Relaxed surfaces of K2Sr14Ge3Te9 (P1)

Miller indices refer to the conventional cell with roughly a = 9.8 Å, b = 9.8 Å, c = 10.0 Å, alpha = 89.1°, beta = 90.2°, gamma = 90.0°. A slab's termination, or an adsorbate's site, needn't be the most stable one. Unless it was free, the lattice is the bulk crystal's, which may come from another functional.

A (100) slab (6 Ge, 4 K, 28 Sr and 18 Te atoms), relaxed in r2SCAN+rVV10 with the first 31 atoms held:
56
Lattice="9.8079 0 0 0.162 10.0196 0 0 0 35.0927" pbc="T T F"
Sr 8.185 4.573 12.503
Sr 7.074 8.013 12.587
Te 7.498 1.287 13.118
Sr 0.812 0.348 13.469
Sr 4.414 2.146 13.755
Te 4.035 8.837 14.332
Te 1.286 3.642 14.404
Sr 4.572 5.53 14.98
Sr 0.944 6.953 14.96
Te 7.629 6.427 15.745
Sr 8.132 3.112 16.128
Sr 6.739 9.736 16.184
Te 0.039 0.009 16.671
Ge 5.176 2.664 16.81
Sr 2.167 2.948 17.505
K 3.399 9.524 17.588
Te 2.634 6.225 17.909
Sr 5.767 5.464 18.674
Sr 9.395 7.09 18.797
Te 8.948 3.813 19.206
Te 6.355 8.736 19.291
K 9.236 0.504 19.942
Sr 5.776 2.051 19.862
Te 2.668 1.274 20.619
Sr 3.377 7.919 21.042
Sr 2.079 4.56 21.125
Ge 5.146 5.011 21.735
Ge 0.33 7.378 21.803
Sr 8.191 4.531 22.311
Sr 7.081 7.971 22.395
Te 7.505 1.245 22.926
K 3.74 9.687 7.572
Te 2.67 6.525 8.239
Sr 5.673 5.793 9.065
Sr 9.45 6.931 9.136
Te 8.436 3.861 9.172
Te 6.627 8.915 9.274
K 9.393 0.657 9.853
Sr 5.888 2.127 10.361
Te 2.771 1.24 10.752
Sr 2.119 4.497 11.12
Sr 3.275 7.957 11.26
Ge 5.101 5.025 11.945
Ge 0.288 7.381 12.025
Sr 0.758 0.322 23.277
Sr 4.478 2.125 23.4
Te 1.422 3.626 24.352
Te 3.837 8.805 24.361
Sr 0.864 7 24.796
Sr 4.664 5.347 24.9
Te 7.63 6.37 25.364
Sr 8.272 3.08 25.997
Sr 6.637 9.679 26.019
Ge 5.364 2.552 26.314
Te 9.847 9.968 26.476
Sr 2.67 1.485 26.75

A (100) slab (12 Ge, 8 K, 56 Sr and 36 Te atoms), relaxed in r2SCAN+rVV10 with the first 62 atoms held:
112
Lattice="10.0209 0 0 -0.3172 19.6132 0 0 0 35.1759" pbc="T T F"
Sr 4.546 1.697 12.503
Sr 4.388 11.504 12.503
Sr 7.967 2.863 12.587
Sr 7.809 12.67 12.587
Te 1.249 2.33 13.118
Te 1.091 12.137 13.118
Sr 0.203 9.001 13.469
Sr 0.044 18.807 13.469
Sr 2.058 5.428 13.755
Sr 1.9 15.235 13.755
Te 8.742 5.915 14.332
Te 8.584 15.722 14.332
Te 3.504 8.579 14.404
Te 3.345 18.386 14.404
Sr 5.444 5.325 14.98
Sr 6.809 8.976 14.96
Sr 5.286 15.131 14.98
Sr 6.65 18.782 14.96
Te 6.391 2.283 15.745
Te 6.233 12.089 15.745
Sr 3.084 1.726 16.128
Sr 2.926 11.533 16.128
Sr 9.685 3.226 16.184
Sr 9.527 13.032 16.184
Te -0.149 9.768 16.671
Te -0.308 19.575 16.671
Ge 2.589 4.674 16.81
Ge 2.43 14.481 16.81
Sr 2.824 7.688 17.505
Sr 2.665 17.494 17.505
K 9.419 6.562 17.588
K 9.26 16.369 17.588
Te 6.108 7.274 17.909
Te 5.949 17.08 17.909
Sr 5.398 4.129 18.674
Sr 5.24 13.935 18.674
Sr 7.082 0.527 18.797
Sr 6.924 10.334 18.797
Te 3.799 0.921 19.206
Te 3.64 10.728 19.206
Te 8.679 3.594 19.291
Te 8.52 13.401 19.291
K 0.494 0.58 19.942
Sr 1.986 4.064 19.862
K 0.336 10.387 19.942
Sr 1.827 13.871 19.862
Te 1.158 7.16 20.619
Te 1 16.966 20.619
Sr 7.814 6.559 21.042
Sr 7.655 16.365 21.042
Sr 4.434 7.801 21.125
Sr 4.276 17.608 21.125
Ge 4.935 4.742 21.735
Ge 4.777 14.549 21.735
Ge 7.224 9.596 21.803
Ge 7.065 19.403 21.803
Sr 4.505 1.689 22.311
Sr 4.346 11.496 22.311
Sr 7.926 2.856 22.395
Sr 7.767 12.662 22.395
Te 1.207 2.323 22.926
Te 1.049 12.129 22.926
K 9.381 16.004 7.565
Te 6.195 7.26 8.342
Te 6.236 17.06 8.271
Sr 5.741 4.237 9.074
Sr 6.728 10.244 9.139
Te 3.678 11.335 9.134
Sr 5.594 14.034 9.098
Sr 6.925 0.503 9.168
Te 3.827 1.431 9.205
Te 8.723 13.083 9.266
Te 8.829 3.321 9.369
K 0.555 10.003 9.415
K 0.643 0.438 9.865
Sr 1.984 4.007 10.287
Sr 1.861 13.721 10.372
Te 0.968 16.85 10.747
Te 1.193 7.087 10.918
Sr 7.938 6.651 11.127
Sr 4.217 17.576 11.123
Sr 4.419 7.706 11.176
Sr 7.689 16.477 11.27
Ge 4.953 4.741 11.994
Ge 7.219 9.645 12.05
Ge 4.788 14.604 11.975
Ge 7.071 19.421 12.055
Sr 0.236 9.028 23.346
Sr 0.013 18.835 23.274
Sr 1.936 15.168 23.392
Sr 1.936 5.439 23.455
Te 3.591 8.534 24.231
Te 8.547 6.022 24.272
Te 8.595 15.904 24.416
Te 3.315 18.308 24.379
Sr 6.845 9.031 24.707
Sr 5.277 5.223 24.77
Sr 6.674 18.858 24.788
Sr 5.179 15.014 24.905
Te 6.275 2.288 25.432
Te 6.349 12.063 25.452
Sr 9.571 3.225 25.875
Sr 3.003 1.719 26.017
Sr 9.624 13.016 25.994
Sr 3.109 11.474 26.09
Ge 2.409 14.302 26.328
Te 9.983 0.123 26.503
Ge 2.268 4.707 26.46
Te 0.097 9.684 26.639
Sr 1.191 16.932 26.715
Sr 2.608 7.549 27.11
K 9.038 6.622 27.66

A (001) slab (6 Ge, 4 K, 28 Sr and 18 Te atoms), relaxed in r2SCAN+rVV10 with the first 31 atoms held:
56
Lattice="9.8081 0 0 0.0068 9.8079 0 0 0 35.3928" pbc="T T F"
Sr 4.163 2.232 12.644
Sr 5.353 8.343 12.621
Ge 4.773 5.298 13.098
Sr 1.71 5.921 13.538
Sr 7.823 4.729 13.588
Te 0.94 2.789 14.295
Te 8.587 7.785 14.489
Sr 7.795 1.1 15.011
Sr 1.829 9.549 15.164
Ge 4.827 0.482 15.466
Sr 4.066 3.529 16.003
Sr 5.421 7.232 16.061
Te 2.314 6.508 16.812
Te 7.161 4.192 16.893
K 0.605 3.554 17.593
Sr 9.011 6.895 17.8
Te 9.492 0.356 18.094
Sr 6.289 1.131 18.42
K 2.96 9.551 18.603
Te 3.629 2.983 19.376
Te 5.939 7.818 19.357
Sr 6.57 4.733 20.218
Sr 2.87 6.091 20.15
Ge 9.624 5.494 20.75
Sr 0.507 2.484 21.037
Sr 8.941 8.45 21.195
Te 7.21 1.605 21.718
Te 2.209 9.264 21.909
Sr 5.31 8.505 22.641
Sr 4.12 2.394 22.664
Ge 4.73 5.46 23.118
Sr 8.718 6.587 7.973
Te 9.456 9.773 8.16
K 2.879 9.534 8.272
Sr 6.523 0.974 8.712
Te 5.719 7.655 9.131
Te 3.822 2.851 9.265
Sr 2.9 5.932 10.189
Sr 6.44 4.654 10.381
Sr 0.568 2.387 10.636
Ge 9.585 5.396 10.692
Sr 9.061 8.378 11.236
Te 7.314 1.502 11.767
Te 2.31 9.122 11.799
Sr 1.681 6.063 23.648
Sr 7.795 4.968 23.682
Te 0.824 2.905 24.496
Te 8.566 8.089 24.508
Sr 7.568 1.399 25.118
Ge 4.698 0.576 25.208
Sr 1.817 9.57 25.248
Sr 3.951 3.69 25.968
Sr 5.544 7.338 26.089
Te 6.941 4.294 26.818
Te 2.492 6.66 26.825
K 0.154 4.638 27.876

A (010) slab (6 Ge, 4 K, 28 Sr and 18 Te atoms), relaxed in r2SCAN+rVV10 with the first 32 atoms held:
56
Lattice="9.8081 0 0 0.0427 10.0208 0 0 0 35.0567" pbc="T T F"
Sr 9.096 0.138 12.243
Sr 5.507 1.872 12.608
Te 6.067 8.587 13.141
Te 8.672 3.434 13.186
Sr 9.069 6.739 13.743
Sr 5.438 5.293 13.775
Te 2.337 6.012 14.545
Sr 1.914 2.73 14.94
K 3.088 9.313 14.886
Te 9.627 9.812 15.507
Ge 4.919 2.417 15.675
Sr 7.887 2.861 16.301
Sr 6.424 9.474 16.277
Te 7.345 6.168 16.697
Sr 4.255 5.21 17.47
Sr 0.641 6.835 17.587
Te 1.032 3.55 18
Te 3.763 8.488 18.112
K 0.697 0.24 18.712
Sr 4.158 1.831 18.713
Te 7.253 0.93 19.361
Sr 6.705 7.617 19.849
Sr 7.915 4.226 19.952
Ge 4.865 4.706 20.529
Ge 9.758 7.073 20.601
Sr 1.802 4.256 21.145
Sr 3.005 7.663 21.208
Te 2.406 0.973 21.679
Sr 9.145 10.001 22.05
Sr 5.514 1.713 22.415
Te 6.074 8.429 22.947
Te 8.679 3.276 22.993
Te 3.803 8.917 8.336
Te 0.995 3.242 8.358
Sr 2.487 6.041 8.373
K 0.397 9.901 8.374
Sr 3.999 2.072 9.083
Te 7.119 1.08 9.795
Sr 6.559 7.837 9.948
Sr 7.97 4.235 9.97
Ge 4.768 4.986 10.639
Ge 9.778 7.097 10.695
Sr 2.974 7.947 11.442
Sr 1.726 4.329 11.458
Te 2.399 1.128 12.018
Sr 5.498 5.227 23.47
Sr 9.175 6.567 23.703
Te 2.399 5.612 24.516
Sr 1.929 2.341 24.617
K 3.052 8.9 25.069
Te 9.656 9.907 25.42
Ge 4.939 1.895 25.568
Sr 7.827 2.83 26.034
Sr 6.623 9.21 25.994
Te 6.993 5.986 26.457
Sr 4.222 4.409 27.055

A (-121) slab (9 Ge, 6 K, 42 Sr and 27 Te atoms), relaxed in r2SCAN+rVV10 with the first 31 atoms held:
84
Lattice="13.9921 0 0 0.1833 17.0461 0 0 0 27.4202" pbc="T T F"
K 9.661 4.619 11.558
Sr 0.188 6.176 11.821
Sr 11.874 1.772 11.859
K 0.38 14.552 11.882
Sr 12.267 10.213 11.96
Sr 6.436 11.913 12.349
Sr 6.45 16.091 12.318
Sr 6.409 3.287 12.428
Sr 6.432 7.857 12.511
Ge 8.957 10.002 12.774
Ge 8.731 1.283 12.939
Te 3.776 5.681 12.888
Te 3.76 14.138 12.907
Sr 10.666 7.526 13.772
Sr 10.667 15.977 13.829
Te 13.867 0.146 13.945
Sr 1.686 3.241 13.924
Te 12.26 4.291 13.921
Ge 14.082 8.516 13.907
Sr 1.656 11.616 13.946
Te 12.235 12.876 13.931
Te 4.354 1.393 14.243
Te 4.461 9.944 14.33
Te 7.892 5.681 14.495
Te 7.92 14.178 14.609
Sr 2.563 7.335 15.443
Sr 9.609 11.467 15.428
Sr 9.532 3.014 15.471
K 2.697 15.919 15.599
Sr 7.034 0.43 15.862
Sr 4.91 13.073 15.9
K 7.837 3.629 7.784
Sr 4.44 7.818 7.972
Sr 7.768 12.286 8.07
Sr 4.978 16.16 8.056
Sr 13.346 4.901 8.464
Sr 13.668 9.046 8.547
Sr 13.575 13.565 8.526
Sr 13.616 0.51 8.556
Te 10.969 2.586 8.567
Te 10.955 11.303 8.593
Ge 2.041 15.494 8.763
Ge 1.772 6.877 8.934
Te 5.587 10.258 9.591
Te 5.453 1.75 9.692
Te 6.744 6.127 9.655
Sr 3.768 13.146 9.818
Ge 7.03 14.478 9.813
Sr 8.725 0.262 9.923
Sr 3.586 4.544 9.862
Sr 8.902 8.926 9.897
Te 11.547 7.111 10.105
Te 11.689 15.648 10.263
Te 1.023 11.367 10.401
Te 0.848 2.862 10.558
Sr 2.614 0.159 11.421
Sr 9.808 13.09 11.385
Sr 2.63 8.763 11.607
Sr 5.04 4.528 15.945
K 7.253 8.87 15.933
Sr 13.195 6.142 16.65
Ge 1.895 4.141 16.774
Sr 13.355 10.388 16.75
Sr 13.342 14.578 16.819
Sr 13.395 2.069 16.933
Te 10.512 8.326 16.919
Ge 1.905 12.558 16.867
Te 10.537 16.874 16.996
Ge 6.877 2.889 17.694
Sr 3.745 1.65 17.878
Sr 8.284 5.711 17.892
Te 5.24 7.198 17.932
Sr 3.651 10.141 17.928
Sr 8.494 14.27 17.937
Te 6.8 11.485 18.029
Te 5.466 15.68 17.98
Te 11.208 12.578 18.201
Te 11.178 4.115 18.321
Te 1.028 8.252 18.504
Te 1.119 16.878 18.637
Sr 2.802 14.278 19.146
Sr 9.16 1.838 19.22
Sr 2.715 5.692 19.161
K 9.493 10.099 19.6
